Relaxed structures from a DFT study of interstitial W in SiC (P63mc)

They can include metastable forms and reference structures, such as a clean host or a free molecule. Learned potentials proposed many of the starting structures, and made any amorphous part.

A periodic cell (C48Si48W, charge +3, atomic moments summing to 0.7 μB), relaxed in r2SCAN:
97
Lattice="0 0 10.0772 9.2335 5.3309 0 0 10.6619 0" pbc="T T T"
C 4.735 2.734 1.812
C 1.534 7.887 1.847
C 7.597 8.046 1.847
C 0.015 0.008 1.903
C 1.513 2.682 1.857
C 3.083 5.314 1.885
C 6.168 5.341 1.889
C 4.598 7.993 1.886
C 3.079 10.631 1.857
C 9.221 10.647 1.887
C 6.143 10.675 1.885
C 7.71 13.332 1.89
Si 3.229 1.865 2.014
Si 9.044 7.192 2.418
Si 1.517 9.567 2.42
Si 7.679 4.433 2.54
Si 1.534 4.469 2.525
Si 4.63 4.47 2.52
Si 3.091 7.074 2.521
Si 6.113 7.104 2.522
Si 4.637 9.756 2.526
Si 7.671 9.802 2.521
Si 6.186 12.437 2.52
Si 9.209 12.403 2.522
W 1.718 0.993 3.443
C 4.608 4.434 4.409
C 7.665 4.425 4.422
C 1.528 4.47 4.413
C 3.078 7.103 4.41
C 6.151 7.1 4.41
C 4.635 9.75 4.413
C 7.69 9.777 4.41
C 6.144 12.435 4.409
C 9.226 12.439 4.41
C 9.182 7.094 4.452
C 1.502 9.736 4.452
C 3.102 12.452 4.627
Si 3.084 5.335 5.046
Si 6.143 5.332 5.048
Si 4.618 7.972 5.048
Si 6.163 10.665 5.046
Si 9.213 10.675 5.048
Si 7.689 13.315 5.048
Si 4.666 2.694 5.097
Si 9.141 5.277 5.125
Si 1.537 7.951 5.055
Si 7.654 8.017 5.055
Si 1.503 2.796 5.157
Si 3.173 10.566 5.157
C 3.08 5.328 6.924
C 6.155 5.336 6.925
C 1.538 7.988 6.931
C 4.614 7.988 6.925
C 7.687 7.999 6.93
C 6.155 10.664 6.924
C 9.225 10.663 6.925
C 7.699 13.324 6.925
C 1.525 2.678 6.984
C 4.633 2.674 6.959
C 9.224 5.325 6.962
C 3.083 10.643 6.984
Si 1.53 0.882 7.559
Si 3.093 3.569 7.567
Si 6.182 3.568 7.555
Si 1.537 6.203 7.553
Si 4.619 6.215 7.562
Si 7.68 6.226 7.569
Si 3.081 8.848 7.572
Si -0.001 8.868 7.569
Si 6.141 8.89 7.553
Si 9.204 8.904 7.572
Si 4.638 11.554 7.567
Si 7.693 11.553 7.562
C 1.538 0.887 9.445
C 6.197 3.577 9.432
C 1.538 6.197 9.441
C 6.137 8.895 9.441
C 3.087 3.556 9.452
C 4.62 6.216 9.455
C 7.696 6.229 9.461
C 0.01 8.881 9.461
C 3.075 8.864 9.454
C 9.214 8.891 9.454
C 4.623 11.556 9.452
C 7.694 11.553 9.456
Si 1.522 2.672 10.008
Si 4.673 2.698 9.986
Si 1.537 7.961 10.036
Si 7.663 8.012 10.036
Si 3.076 10.643 10.008
Si 0.002 0.001 10.05
Si 3.082 5.331 10.071
Si 6.16 5.34 10.075
Si 4.615 7.988 10.073
Si 6.158 10.664 10.071
Si 9.226 10.664 10.073
Si 7.705 13.326 10.075

A periodic cell (C48Si48W, charge +3, atomic moments summing to 2.1 μB), relaxed in r2SCAN:
97
Lattice="0 0 10.0772 9.2335 5.3309 0 0 10.6619 0" pbc="T T T"
C 4.741 2.737 1.824
C 1.537 7.85 1.824
C 7.567 8.068 1.824
C 0 -0.001 1.906
C 1.538 2.663 1.906
C 3.086 5.307 1.885
C 6.171 5.349 1.885
C 4.591 7.997 1.884
C 9.222 10.638 1.885
C 3.076 10.661 1.906
C 6.14 10.681 1.885
C 7.718 13.331 1.885
Si 3.295 1.902 2.375
Si 9.013 7.232 2.371
Si 1.536 9.52 2.371
Si 7.674 4.43 2.534
Si 1.537 4.463 2.535
Si 4.642 4.481 2.52
Si 3.096 7.063 2.52
Si 6.104 7.11 2.52
Si 4.634 9.761 2.535
Si 7.665 9.812 2.52
Si 6.202 12.441 2.52
Si 9.21 12.393 2.52
W 1.537 0.888 3.432
C 3.152 1.82 4.439
C 4.621 4.448 4.408
C 7.668 4.427 4.418
C 1.538 4.471 4.418
C 3.08 7.1 4.409
C 6.144 7.108 4.409
C 9.157 7.151 4.436
C 1.538 9.685 4.436
C 4.641 9.758 4.418
C 7.688 9.78 4.409
C 6.162 12.44 4.407
C 9.229 12.429 4.409
Si 3.092 5.335 5.049
Si 6.144 5.341 5.049
Si 4.612 7.98 5.049
Si 6.167 10.672 5.049
Si 9.218 10.665 5.049
Si 7.697 13.312 5.049
Si 4.672 2.697 5.063
Si 1.54 2.777 5.127
Si 9.135 5.274 5.127
Si 1.538 7.932 5.061
Si 7.638 8.027 5.061
Si 3.175 10.606 5.127
C 4.627 2.671 6.936
C 3.083 5.327 6.925
C 6.156 5.336 6.926
C 1.538 7.984 6.934
C 4.61 7.993 6.926
C 7.684 8.001 6.934
C 6.155 10.668 6.925
C 9.227 10.657 6.926
C 7.7 13.324 6.926
C 1.539 2.668 6.959
C 9.231 5.329 6.958
C 3.08 10.66 6.959
Si 1.54 0.888 7.563
Si 3.095 3.564 7.566
Si 6.174 3.564 7.553
Si 1.539 6.198 7.552
Si 4.617 6.219 7.563
Si 7.678 6.228 7.566
Si 0 8.865 7.566
Si 3.079 8.865 7.566
Si 6.138 8.895 7.552
Si 9.217 8.894 7.566
Si 7.695 11.55 7.563
Si 4.634 11.559 7.566
C 6.181 3.568 9.435
C 1.54 6.19 9.435
C 6.131 8.899 9.435
C 1.54 0.888 9.454
C 3.084 3.549 9.457
C 4.617 6.219 9.455
C 7.696 6.227 9.457
C 0.007 8.881 9.457
C 3.071 8.881 9.457
C 9.228 8.88 9.457
C 4.617 11.558 9.457
C 7.695 11.55 9.455
Si 0.002 0.001 10.048
Si 1.538 2.662 10.048
Si 4.652 2.686 10.016
Si 1.538 7.954 10.016
Si 7.657 8.017 10.016
Si 3.075 10.662 10.048
Si 3.082 5.326 10.07
Si 6.157 5.336 10.07
Si 4.61 7.994 10.07
Si 6.154 10.668 10.07
Si 9.228 10.656 10.07
Si 7.7 13.325 10.07

A periodic cell (C48Si48W, charge +5, atomic moments summing to 0.7 μB), relaxed in r2SCAN:
97
Lattice="0 0 10.0772 9.2335 5.3309 0 0 10.6619 0" pbc="T T T"
C 4.726 2.728 1.82
C 1.532 7.884 1.842
C 7.594 8.046 1.843
C 0.006 0.003 1.9
C 1.517 2.651 1.894
C 3.079 5.309 1.888
C 6.163 5.341 1.888
C 4.592 7.993 1.887
C 3.055 10.649 1.894
C 9.219 10.641 1.887
C 6.138 10.674 1.888
C 7.707 13.328 1.888
Si 3.225 1.862 2.01
Si 9.043 7.172 2.346
Si 1.499 9.577 2.345
Si 7.662 4.423 2.534
Si 1.531 4.479 2.536
Si 4.627 4.471 2.518
Si 3.089 7.074 2.519
Si 6.109 7.103 2.518
Si 4.644 9.748 2.536
Si 7.67 9.8 2.519
Si 6.186 12.433 2.517
Si 9.206 12.401 2.518
W 1.726 11.657 3.549
C 4.607 4.439 4.406
C 7.666 4.426 4.415
C 1.532 4.493 4.419
C 3.083 7.111 4.407
C 6.158 7.096 4.406
C 9.215 7.105 4.413
C 4.657 9.742 4.419
C 1.527 9.759 4.415
C 7.7 9.776 4.407
C 6.147 12.431 4.406
C 9.225 12.447 4.405
C 3.117 1.8 4.549
Si 4.698 2.712 5.098
Si 3.092 5.347 5.057
Si 6.142 5.334 5.054
Si 9.119 5.265 5.138
Si 1.537 7.93 5.056
Si 4.627 7.959 5.057
Si 7.636 8.027 5.055
Si 6.177 10.666 5.057
Si 9.207 10.689 5.057
Si 7.69 13.314 5.054
Si 1.459 2.861 5.194
Si 3.207 10.495 5.194
C 3.082 5.331 6.928
C 6.156 5.335 6.925
C 1.54 7.997 6.926
C 4.617 7.987 6.929
C 7.696 7.996 6.925
C 6.158 10.664 6.929
C 9.226 10.666 6.929
C 7.698 13.325 6.925
C 1.532 2.677 6.989
C 4.627 2.671 6.954
C 9.228 5.327 6.959
C 3.085 10.649 6.989
Si 1.53 0.882 7.558
Si 3.099 3.576 7.573
Si 6.183 3.569 7.557
Si 1.538 6.203 7.555
Si 4.62 6.215 7.569
Si 7.674 6.227 7.568
Si 3.085 8.842 7.579
Si 6.142 8.891 7.554
Si 9.201 8.911 7.579
Si 4.647 11.557 7.573
Si 7.693 11.554 7.569
Si 9.23 14.193 7.568
C 1.534 0.885 9.44
C 6.193 3.575 9.432
C 1.537 6.197 9.439
C 6.136 8.894 9.439
C 3.085 3.553 9.462
C 4.617 6.215 9.459
C 7.693 6.228 9.459
C 0.007 8.878 9.459
C 3.073 8.865 9.463
C 9.214 8.89 9.463
C 4.62 11.556 9.462
C 7.691 11.552 9.459
Si 1.521 2.667 9.989
Si 4.674 2.698 9.986
Si 9.227 5.327 10.026
Si 1.533 7.955 10.026
Si 7.656 8.011 10.026
Si 3.071 10.645 9.989
Si 3.079 5.334 10.073
Si 6.155 5.337 10.073
Si 4.618 7.985 10.073
Si 6.159 10.661 10.073
Si 9.224 10.668 10.073
Si 7.7 13.323 10.073

A periodic cell (C48Si48W, charge -1, atomic moments summing to 0.3 μB), relaxed in r2SCAN:
97
Lattice="0 0 10.0772 9.2335 5.3309 0 0 10.6619 0" pbc="T T T"
Si 4.628 2.737 0.018
Si 0.002 5.314 -0.001
Si 1.492 7.97 0.014
Si 4.619 7.987 0.021
Si 7.76 7.972 0.018
Si 3.073 10.669 0.021
Si 6.189 10.684 0.027
C 1.557 2.67 1.885
C 4.623 2.7 1.906
C 0.001 5.323 1.887
C 3.077 5.345 1.885
C 6.168 5.346 1.886
C 1.519 7.986 1.906
C 4.622 8.008 1.897
C 7.726 7.986 1.906
C 0.012 10.655 1.884
C 3.09 10.662 1.898
C 6.16 10.666 1.901
C 7.688 13.334 1.887
Si 0.028 1.766 2.519
Si 3.089 1.787 2.52
Si 1.544 4.446 2.52
Si 7.699 4.447 2.52
Si 4.62 4.474 2.52
Si 3.072 7.114 2.52
Si 6.168 7.115 2.521
Si 1.541 9.767 2.52
Si 4.623 9.778 2.519
Si 7.701 9.767 2.522
Si 9.215 12.43 2.52
Si 6.152 12.451 2.522
C 0.032 1.762 4.398
C 1.542 4.446 4.415
C 7.698 4.447 4.415
C 4.617 4.48 4.399
C 3.078 7.116 4.414
C 6.158 7.118 4.417
C 1.544 9.771 4.414
C 4.624 9.779 4.422
C 7.692 9.77 4.419
C 3.086 12.439 4.417
C 6.15 12.441 4.418
C 9.206 12.425 4.401
Si 1.553 2.668 5.041
Si 4.621 2.707 4.996
Si 3.075 5.345 5.041
Si 6.164 5.344 5.041
Si 1.515 7.984 4.997
Si 7.731 7.981 4.996
Si 0.01 10.655 5.041
Si 9.229 10.654 5.044
Si 7.684 13.33 5.044
Si 4.613 8.018 5.063
Si 3.094 10.65 5.063
Si 6.151 10.662 5.063
C 1.566 2.665 6.926
C 4.618 2.817 6.854
C 3.068 5.357 6.929
C 6.167 5.357 6.926
C 1.411 7.923 6.859
C 7.825 7.925 6.854
C 0.016 10.643 6.929
C 9.223 10.644 6.928
C 7.672 13.33 6.928
C 4.618 7.984 6.961
C 3.064 10.669 6.96
C 6.174 10.677 6.965
Si 6.402 8.746 7.532
Si 2.854 8.759 7.489
Si 4.627 11.833 7.526
Si 1.547 0.895 7.583
Si 0.047 3.546 7.552
Si 3.071 3.596 7.558
Si 6.172 3.601 7.553
Si 1.511 6.192 7.561
Si 4.626 6.224 7.583
Si 7.726 6.195 7.556
Si 7.704 11.556 7.578
Si 9.196 14.207 7.561
W 4.624 9.779 8.44
C 0.043 3.543 9.45
C 2.927 8.796 9.45
C 1.547 0.898 9.463
C 3.09 3.594 9.452
C 6.168 3.598 9.45
C 1.522 6.208 9.454
C 4.628 6.221 9.463
C 7.736 6.212 9.451
C 6.325 8.815 9.471
C 7.717 11.564 9.463
C 4.647 11.736 9.469
C 9.216 14.208 9.455
Si 1.574 2.675 10.075
Si 3.073 5.355 10.075
Si 6.181 5.358 10.075
Si 0.018 10.647 10.074
Si 7.68 13.339 10.076

A periodic cell (C92Si92W, charge +4), relaxed in r2SCAN:
185
Lattice="1.5389 7.9964 10.0772 10.7724 7.9964 0 -9.2335 10.6619 0" pbc="T T T"
Si -3.084 5.332 0.001
Si -4.613 7.99 0.002
Si -1.545 7.991 0.003
Si 1.531 7.988 0.013
Si 4.616 7.987 0.01
Si -0.008 10.65 0.011
Si 3.073 10.651 0.016
Si 6.145 10.654 0.004
Si -1.531 13.323 0.005
Si 1.535 13.314 0.01
Si 4.62 13.316 0.011
Si -0.009 15.993 0.004
C 9.138 10.706 1.844
C -4.496 13.396 1.793
C 3.068 15.887 1.849
C 1.501 2.658 1.873
C -0.011 5.327 1.887
C 3.07 5.318 1.889
C -4.629 7.994 1.893
C -1.551 7.992 1.89
C 1.53 7.987 1.896
C 4.611 7.986 1.893
C 7.694 7.997 1.889
C -6.183 10.633 1.874
C -3.094 10.66 1.892
C -0.012 10.651 1.893
C 3.064 10.65 1.896
C 6.131 10.655 1.889
Si -6.009 12.525 1.901
C -1.529 13.324 1.891
C 1.532 13.302 1.892
C 4.613 13.307 1.892
C 7.676 13.332 1.888
C -3.07 15.999 1.886
C 0.001 15.989 1.893
C 1.539 18.657 1.892
Si 10.584 9.826 2.395
Si 3.028 17.577 2.4
Si -1.565 4.478 2.517
Si 1.524 4.479 2.528
Si -3.082 7.105 2.521
Si -0.011 7.114 2.522
Si 3.07 7.111 2.523
Si 6.15 7.108 2.52
Si -4.595 9.745 2.533
Si -1.541 9.762 2.524
Si 1.529 9.765 2.525
Si 4.598 9.764 2.523
Si 7.639 9.765 2.516
Si -3.043 12.429 2.516
Si -0.001 12.421 2.524
Si 3.073 12.421 2.526
Si 6.147 12.427 2.522
Si -4.605 15.139 2.513
Si -1.542 15.099 2.523
Si 1.507 15.055 2.52
Si 4.635 15.06 2.522
Si -0.032 17.751 2.534
W 3.386 19.722 3.499
C 1.523 4.482 4.421
C -0.011 7.118 4.414
C 3.072 7.109 4.415
C -4.591 9.739 4.425
C -1.541 9.773 4.415
C 1.534 9.77 4.416
C 4.613 9.769 4.415
C 7.693 9.765 4.406
C -3.088 12.431 4.411
C -0.005 12.435 4.416
C 3.073 12.434 4.416
C 6.153 12.435 4.414
C 9.231 12.438 4.409
C -4.627 15.098 4.41
C -1.546 15.097 4.415
C 1.532 15.103 4.41
C 4.617 15.097 4.412
C 7.699 15.095 4.412
C -3.087 17.765 4.413
C -0.025 17.753 4.421
C 3.051 17.77 4.417
C 1.53 20.408 4.412
C -6.108 12.466 4.643
Si -1.545 8.001 5.044
Si 1.531 7.999 5.036
Si 4.61 7.997 5.034
Si 0.001 10.658 5.04
Si 3.072 10.657 5.033
Si 6.144 10.662 5.035
Si 9.189 10.684 5.04
Si -1.53 13.328 5.046
Si 1.536 13.315 5.042
Si 4.611 13.31 5.04
Si 7.683 13.326 5.038
Si -6.149 16.016 5.05
Si -3.071 15.996 5.045
Si -1.562 18.652 5.046
Si -0.033 5.368 5.052
Si -3.056 10.656 5.054
Si -4.526 13.377 5.122
Si 3.076 15.933 5.051
Si 6.17 15.945 5.057
Si -0.013 15.972 5.052
Si 1.451 18.604 5.127
Si 4.716 18.481 5.201
Si 2.977 21.496 5.195
C 1.531 7.992 6.924
C -3.083 10.658 6.931
C -0.007 10.662 6.928
C 3.073 10.66 6.923
C 6.159 10.661 6.923
C -1.543 13.328 6.928
C 1.535 13.329 6.925
C 4.614 13.326 6.926
C 7.695 13.331 6.918
C 10.764 13.328 6.934
C -6.159 15.986 6.932
C -3.079 15.989 6.929
C -0.004 15.988 6.932
C 3.077 15.997 6.926
C 6.154 15.983 6.937
C 9.228 15.994 6.929
C -4.621 18.653 6.923
C -1.541 18.655 6.928
C 0.013 21.316 6.914
C -4.602 13.331 6.972
C 4.62 18.639 7.002
C 1.53 18.65 6.963
C 3.065 21.33 6.996
Si -0.007 8.885 7.549
Si 3.069 8.881 7.525
Si 1.531 11.553 7.539
Si 4.612 11.551 7.534
Si 7.703 11.561 7.528
Si -4.614 16.877 7.545
Si -3.081 19.544 7.537
Si -1.544 11.553 7.554
Si -3.061 14.223 7.586
Si -0.003 14.21 7.563
Si 3.074 14.204 7.559
Si 6.155 14.204 7.563
Si 9.226 14.224 7.561
Si 4.62 16.838 7.606
Si -7.701 16.884 7.554
Si -1.542 16.878 7.563
Si 1.53 16.86 7.582
Si 7.694 16.875 7.567
Si -0.018 19.546 7.576
Si 3.063 19.533 7.596
Si 6.179 19.547 7.598
Si 1.511 22.233 7.598
Si 4.633 22.219 7.586
C 3.066 8.878 9.431
C 4.62 11.55 9.439
C -1.562 11.556 9.442
C 1.522 11.555 9.442
C -4.621 16.865 9.445
C -3.077 19.548 9.441
C -1.496 22.232 9.409
C -3.081 14.217 9.468
C -0.008 14.213 9.456
C 3.074 14.212 9.452
C 6.155 14.208 9.456
C 9.236 14.221 9.454
C -1.545 16.88 9.456
C 1.534 16.872 9.463
C 4.612 16.867 9.476
C 7.689 16.877 9.458
C 10.765 16.883 9.452
C -0.006 19.546 9.462
C 3.071 19.536 9.467
C 6.149 19.539 9.47
C 1.54 22.212 9.472
C 4.616 22.19 9.457
C 3.076 24.87 9.455
Si 1.527 7.991 10.035
Si -0.034 10.673 10.025
Si 3.057 10.663 9.981
Si -4.627 18.641 9.985
Si -3.016 21.359 9.959
Si 4.61 23.957 10.035
Si 1.531 13.335 10.07
Si 4.613 13.333 10.069
Si 7.701 13.338 10.07
Si 9.225 15.991 10.074
Si -1.539 18.649 10.075

A periodic cell (C92Si92W, charge +2), relaxed in r2SCAN:
185
Lattice="1.5389 7.9964 10.0772 10.7724 7.9964 0 -9.2335 10.6619 0" pbc="T T T"
Si -3.084 5.333 0
Si -4.615 7.992 0.001
Si -1.544 7.99 0.008
Si 1.536 7.986 0.016
Si 4.618 7.99 0.009
Si -3.077 10.658 0.002
Si -0.004 10.652 0.011
Si 3.074 10.651 0.013
Si 6.147 10.656 0.003
Si -1.531 13.326 0.006
Si 1.537 13.316 0.008
Si 4.62 13.317 0.007
Si -0.002 15.991 0.004
C 1.529 2.711 1.827
C -6.14 10.643 1.844
C 9.138 10.719 1.844
C -4.498 13.397 1.823
C -0.007 5.335 1.889
C 3.086 5.337 1.889
C -4.624 7.996 1.892
C -1.547 7.993 1.894
C 1.536 7.989 1.899
C 4.62 7.994 1.895
C 7.7 8 1.891
C -3.077 10.661 1.893
C -0.004 10.651 1.895
C 3.07 10.653 1.897
C 6.138 10.657 1.89
C -1.521 13.327 1.892
C 1.537 13.305 1.893
C 4.619 13.307 1.892
C 7.679 13.336 1.888
C 3.078 15.888 1.851
C -3.061 16.006 1.887
C 0.007 15.991 1.894
C 1.537 18.654 1.884
Si -6.002 12.536 2.103
Si 10.598 9.862 2.366
Si 3.06 17.566 2.449
Si -1.56 4.484 2.524
Si 1.542 4.479 2.516
Si -3.084 7.109 2.524
Si -0.006 7.113 2.525
Si 3.079 7.115 2.525
Si 6.159 7.113 2.524
Si -4.596 9.762 2.527
Si -1.536 9.765 2.526
Si 1.535 9.766 2.527
Si 4.605 9.769 2.525
Si 7.649 9.768 2.526
Si -3.034 12.431 2.525
Si 0.004 12.423 2.526
Si 3.077 12.424 2.527
Si 6.152 12.429 2.525
Si -4.595 15.148 2.523
Si -1.534 15.102 2.525
Si 1.517 15.06 2.529
Si 4.639 15.063 2.528
Si -0.016 17.758 2.538
W 3.169 19.627 3.383
C 1.534 4.457 4.408
C -0.007 7.108 4.417
C 3.075 7.107 4.417
C -4.606 9.751 4.416
C -1.542 9.769 4.417
C 1.535 9.768 4.418
C 4.612 9.77 4.417
C 7.688 9.771 4.414
C -3.082 12.436 4.413
C -0.003 12.431 4.418
C 3.075 12.432 4.418
C 6.154 12.434 4.417
C 9.227 12.439 4.413
C -4.614 15.102 4.412
C -1.543 15.095 4.416
C 1.537 15.093 4.419
C 4.616 15.092 4.418
C 7.692 15.099 4.416
C -0.027 17.747 4.425
C -3.084 17.767 4.416
C 3.052 17.721 4.495
C 1.485 20.414 4.507
C -6.119 12.424 4.633
Si -0.015 5.341 5.043
Si -1.545 7.994 5.042
Si 1.534 7.994 5.037
Si 4.612 7.995 5.037
Si -3.071 10.657 5.044
Si -0.003 10.655 5.039
Si 3.073 10.656 5.037
Si 6.146 10.66 5.039
Si -1.536 13.323 5.043
Si 1.536 13.314 5.043
Si 4.614 13.315 5.042
Si 7.686 13.328 5.04
Si -6.148 16 5.04
Si -3.072 15.992 5.042
Si 6.158 15.97 5.049
Si -1.557 18.655 5.045
Si 9.204 10.676 5.056
Si -4.587 13.343 5.084
Si -0.009 15.969 5.05
Si 3.078 15.952 5.069
Si 1.452 18.6 5.137
Si 4.697 18.6 5.149
Si 3.073 21.415 5.13
C 1.534 7.99 6.925
C -3.085 10.658 6.928
C -0.007 10.658 6.926
C 3.074 10.66 6.925
C 6.158 10.661 6.925
C -1.542 13.325 6.928
C 1.536 13.324 6.928
C 4.616 13.325 6.927
C 7.695 13.329 6.924
C 10.769 13.323 6.929
C -6.157 15.984 6.927
C -3.076 15.988 6.927
C -0.002 15.985 6.935
C 3.075 15.977 6.948
C 6.153 15.986 6.935
C 9.229 15.991 6.928
C -4.618 18.653 6.924
C -1.539 18.654 6.93
C -0.002 21.321 6.935
C -4.606 13.328 6.956
C 1.526 18.642 6.982
C 4.618 18.631 6.993
C 3.068 21.327 6.979
Si 3.073 8.88 7.536
Si -1.548 11.55 7.55
Si 1.53 11.551 7.542
Si 4.616 11.552 7.539
Si 7.698 11.558 7.545
Si -4.614 16.874 7.545
Si -3.078 19.543 7.543
Si -0.005 8.881 7.55
Si -3.07 14.217 7.573
Si -0.003 14.208 7.562
Si 3.075 14.201 7.568
Si 6.156 14.21 7.561
Si 9.231 14.218 7.558
Si -7.698 16.877 7.552
Si -1.54 16.877 7.563
Si 1.534 16.856 7.589
Si 4.616 16.851 7.595
Si 7.692 16.876 7.562
Si -0.015 19.547 7.581
Si 3.073 19.534 7.587
Si 6.164 19.543 7.585
Si 1.524 22.219 7.583
Si 4.627 22.209 7.574
C 3.074 8.882 9.432
C -1.56 11.556 9.44
C 1.525 11.556 9.435
C 4.623 11.554 9.434
C -4.618 16.869 9.44
C -3.073 19.548 9.44
C -1.511 22.228 9.43
C -3.08 14.216 9.462
C -0.005 14.212 9.456
C 3.077 14.207 9.46
C 6.159 14.212 9.455
C 9.24 14.219 9.454
C -1.541 16.88 9.457
C 1.536 16.869 9.472
C 4.614 16.866 9.477
C 7.693 16.878 9.457
C 10.771 16.882 9.451
C -0.003 19.547 9.468
C 3.074 19.537 9.469
C 6.151 19.54 9.467
C 1.541 22.212 9.468
C 4.618 22.193 9.454
C 3.08 24.871 9.452
Si 1.541 7.993 10.044
Si -0.028 10.676 10.023
Si 3.067 10.668 10.005
Si -4.62 18.647 10.017
Si -3.037 21.347 9.993
Si 4.617 23.962 10.038
Si 1.533 13.331 10.074
Si 4.621 13.33 10.073
Si 7.703 13.337 10.074
Si 9.231 15.992 10.076

A periodic cell (C92Si92W), relaxed in r2SCAN:
185
Lattice="1.5389 7.9964 10.0772 10.7724 7.9964 0 -9.2335 10.6619 0" pbc="T T T"
Si 1.537 2.66 0.026
Si -0.004 5.33 0.011
Si 3.079 5.331 0.011
Si -4.616 7.995 0.005
Si -1.54 7.995 0.002
Si 1.536 7.99 0.001
Si 4.613 7.995 0.001
Si 7.691 7.997 0.003
Si -6.159 10.663 0.025
Si -3.073 10.661 0.005
Si 0.001 15.988 0
Si 1.542 18.658 0.021
C 9.109 10.735 1.821
C -4.491 13.4 1.824
C 3.078 15.844 1.817
C 1.538 2.694 1.93
C -0.008 5.34 1.898
C 3.085 5.34 1.897
C -4.617 7.99 1.892
C -1.543 7.996 1.89
C 1.536 7.994 1.891
C 4.612 7.999 1.89
C 7.687 8.002 1.892
C -6.134 10.648 1.927
C -3.067 10.661 1.893
C 0 10.65 1.884
C 3.069 10.652 1.883
C 6.128 10.658 1.881
C -1.51 13.327 1.882
C 1.539 13.294 1.877
C 4.621 13.296 1.879
C 7.676 13.341 1.886
C -3.058 16.015 1.886
C 0.001 15.981 1.889
C 1.514 18.641 1.925
Si -1.568 4.488 2.527
Si 1.539 4.465 2.545
Si -3.083 7.112 2.522
Si -0.004 7.114 2.525
Si 3.077 7.114 2.525
Si 6.155 7.12 2.525
Si -4.601 9.762 2.54
Si -1.534 9.769 2.521
Si 1.536 9.768 2.521
Si 4.601 9.771 2.52
Si 7.641 9.774 2.524
Si 10.535 9.908 2.491
Si -3.021 12.438 2.521
Si 0.01 12.42 2.517
Si 3.078 12.421 2.519
Si 6.152 12.427 2.52
Si -5.919 12.578 2.491
Si 1.516 15.049 2.52
Si -1.533 15.102 2.521
Si 4.641 15.051 2.521
Si -4.586 15.153 2.527
Si 3.076 17.492 2.488
Si -0.019 17.757 2.54
W 3.075 19.545 3.397
C 1.538 4.466 4.425
C -0.005 7.114 4.418
C 3.077 7.112 4.419
C -4.603 9.761 4.419
C -1.538 9.769 4.414
C 1.535 9.768 4.417
C 4.603 9.772 4.417
C 7.66 9.782 4.416
C -3.041 12.444 4.411
C 0.007 12.423 4.413
C 3.078 12.423 4.417
C 6.153 12.429 4.416
C -6.002 12.53 4.423
C 9.209 12.464 4.417
C -4.589 15.132 4.417
C -1.535 15.102 4.414
C 1.529 15.061 4.414
C 4.624 15.063 4.415
C 7.689 15.107 4.414
C 3.073 17.584 4.422
C -3.08 17.781 4.418
C -0.022 17.756 4.422
C 1.38 20.521 4.421
Si -0.011 5.338 5.041
Si -1.545 7.997 5.04
Si 1.536 7.995 5.043
Si 4.612 7.999 5.044
Si -3.073 10.664 5.034
Si -0.003 10.653 5.04
Si 3.07 10.652 5.044
Si 6.135 10.66 5.044
Si -1.519 13.327 5.037
Si 1.537 13.301 5.043
Si 4.618 13.303 5.044
Si 7.681 13.339 5.04
Si -6.146 15.998 5.041
Si -3.062 16.009 5.043
Si 0.004 15.98 5.04
Si 6.15 15.984 5.038
Si -1.547 18.667 5.041
Si 9.177 10.694 5.055
Si -4.556 13.358 5.052
Si 3.076 15.921 5.058
Si 1.51 18.639 5.053
Si 4.639 18.641 5.053
Si 3.074 21.353 5.051
C 1.538 7.995 6.935
C -3.082 10.661 6.918
C -0.005 10.658 6.932
C 3.073 10.656 6.937
C 6.149 10.661 6.936
C -4.591 13.336 6.932
C -1.532 13.33 6.924
C 1.539 13.315 6.934
C 4.614 13.316 6.935
C 7.687 13.334 6.926
C 10.767 13.328 6.928
C -6.151 15.99 6.931
C -3.069 16 6.932
C 0.003 15.986 6.929
C 3.076 15.962 6.943
C 6.149 15.988 6.926
C 9.23 15.992 6.928
C -4.619 18.659 6.935
C -1.54 18.661 6.93
C 1.537 18.655 6.925
C 4.611 18.655 6.923
C -0.018 21.335 6.937
C 3.075 21.317 6.918
Si -1.551 11.554 7.545
Si 3.074 19.541 7.537
Si 6.157 19.55 7.547
Si 1.533 22.212 7.55
Si 4.627 22.199 7.537
Si -0.004 8.88 7.561
Si 3.075 8.882 7.572
Si 1.536 11.544 7.565
Si 4.611 11.546 7.567
Si 7.692 11.561 7.557
Si -3.067 14.223 7.563
Si 0.003 14.21 7.561
Si 3.076 14.199 7.573
Si 6.151 14.214 7.561
Si 9.23 14.217 7.559
Si -7.697 16.878 7.557
Si -4.611 16.882 7.561
Si -1.532 16.883 7.56
Si 1.542 16.869 7.555
Si 4.61 16.87 7.554
Si 7.689 16.88 7.553
Si -3.078 19.544 7.564
Si -0.005 19.554 7.554
C -1.563 11.561 9.429
C 7.692 16.879 9.45
C 3.073 19.537 9.438
C 6.149 19.539 9.442
C -1.522 22.227 9.437
C 1.545 22.211 9.446
C 4.618 22.185 9.422
C 3.077 8.884 9.475
C 1.535 11.547 9.464
C 4.616 11.547 9.465
C -3.078 14.22 9.454
C -0.001 14.213 9.456
C 3.076 14.205 9.465
C 6.154 14.214 9.456
C 9.238 14.219 9.454
C -4.617 16.881 9.459
C -1.539 16.882 9.456
C 1.537 16.875 9.451
C 4.613 16.875 9.45
C 10.771 16.882 9.46
C -3.078 19.548 9.463
C 0 19.546 9.45
C 3.08 24.876 9.456
Si -0.034 10.678 10.031
Si -3.048 21.341 10.035
Si 4.618 23.95 10.025
Si -1.546 13.332 10.075
Si 7.7 13.336 10.076
Si 1.538 18.652 10.072
Si 4.61 18.652 10.069
Si 7.682 18.656 10.068
Si 0.01 21.325 10.069
Si 3.078 21.308 10.063
Si 6.157 21.312 10.065
